Relaxed crystal structures

Sn4Sb2Te (R-3m), relaxed in r2SCAN+rVV10:
{"group": "R-3m", "cell": {"a": 4.394, "c": 37.426}, "sites": [["Sn", "6c", 0, 0, 0.2839], ["Sn", "6c", 0, 0, 0.1397], ["Te", "3a", 0, 0, 0], ["Sb", "6c", 0, 0, 0.4312]]}

Sn4SbTe2 (R-3m), relaxed in r2SCAN+rVV10:
{"group": "R-3m", "cell": {"a": 4.354, "c": 38.168}, "sites": [["Sn", "6c", 0, 0, 0.289], ["Sn", "6c", 0, 0, 0.1431], ["Sb", "3a", 0, 0, 0], ["Te", "6c", 0, 0, 0.4298]]}

Tl2Pb2Se3 (R-3m), relaxed in r2SCAN+rVV10:
{"group": "R-3m", "cell": {"a": 4.373, "c": 38.003}, "sites": [["Pb", "6c", 0, 0, 0.2875], ["Tl", "6c", 0, 0, 0.1355], ["Se", "3a", 0, 0, 0], ["Se", "6c", 0, 0, 0.4254]]}

Tl2Pb2S3 (R-3m), relaxed in r2SCAN+rVV10:
{"group": "R-3m", "cell": {"a": 4.207, "c": 37.958}, "sites": [["Pb", "6c", 0, 0, 0.2885], ["Tl", "6c", 0, 0, 0.1325], ["S", "3a", 0, 0, 0], ["S", "6c", 0, 0, 0.4231]]}

Tl2Pb2S3 (R-3m), relaxed in rev-vdW-DF2:
{"group": "R-3m", "cell": {"a": 4.234, "c": 38.286}, "sites": [["Pb", "6c", 0, 0, 0.2889], ["Tl", "6c", 0, 0, 0.1318], ["S", "3a", 0, 0, 0], ["S", "6c", 0, 0, 0.4225]]}

GeSb6 (R-3m), relaxed in r2SCAN+rVV10:
{"group": "R-3m", "cell": {"a": 4.265, "c": 36.475}, "sites": [["Ge", "3a", 0, 0, 0], ["Sb", "6c", 0, 0, 0.2909], ["Sb", "6c", 0, 0, 0.4257], ["Sb", "6c", 0, 0, 0.1418]]}

Ba4Se3 (R-3m), relaxed in r2SCAN+rVV10:
{"group": "R-3m", "cell": {"a": 4.657, "c": 46.379}, "sites": [["Ba", "6c", 0, 0, 0.2924], ["Ba", "6c", 0, 0, 0.1232], ["Se", "3a", 0, 0, 0], ["Se", "6c", 0, 0, 0.4161]]}

Ba4Te3 (R-3m), relaxed in r2SCAN+rVV10:
{"group": "R-3m", "cell": {"a": 4.914, "c": 48.684}, "sites": [["Ba", "6c", 0, 0, 0.2916], ["Ba", "6c", 0, 0, 0.1257], ["Te", "3a", 0, 0, 0], ["Te", "6c", 0, 0, 0.4175]]}

Ba4Te3 (R-3m), relaxed in rev-vdW-DF2:
{"group": "R-3m", "cell": {"a": 4.868, "c": 48.772}, "sites": [["Ba", "6c", 0, 0, 0.2919], ["Ba", "6c", 0, 0, 0.1253], ["Te", "3a", 0, 0, 0], ["Te", "6c", 0, 0, 0.4177]]}

Sr4Te3 (R-3m), relaxed in r2SCAN+rVV10:
{"group": "R-3m", "cell": {"a": 4.651, "c": 46.025}, "sites": [["Sr", "6c", 0, 0, 0.2912], ["Sr", "6c", 0, 0, 0.1276], ["Te", "3a", 0, 0, 0], ["Te", "6c", 0, 0, 0.4181]]}

Eu4Te3 (R-3m), relaxed in r2SCAN+rVV10:
{"group": "R-3m", "cell": {"a": 4.544, "c": 42.979}, "sites": [["Eu", "6c", 0, 0, 0.2893], ["Eu", "6c", 0, 0, 0.1314], ["Te", "3a", 0, 0, 0], ["Te", "6c", 0, 0, 0.4217]]}

Ba4Te3 (I-43d), relaxed in r2SCAN+rVV10:
{"group": "I-43d", "cell": {"a": 10.342}, "sites": [["Ba", "16c", 0.0724, 0.0724, 0.0724], ["Te", "12a", 0.375, 0, 0.25]]}

Ba4Te3 (Pm-3m), relaxed in r2SCAN+rVV10:
{"group": "Pm-3m", "cell": {"a": 6.961}, "sites": [["Ba", "1a", 0, 0, 0], ["Ba", "3c", 0, 0.5, 0.5], ["Te", "3d", 0.5, 0, 0]]}
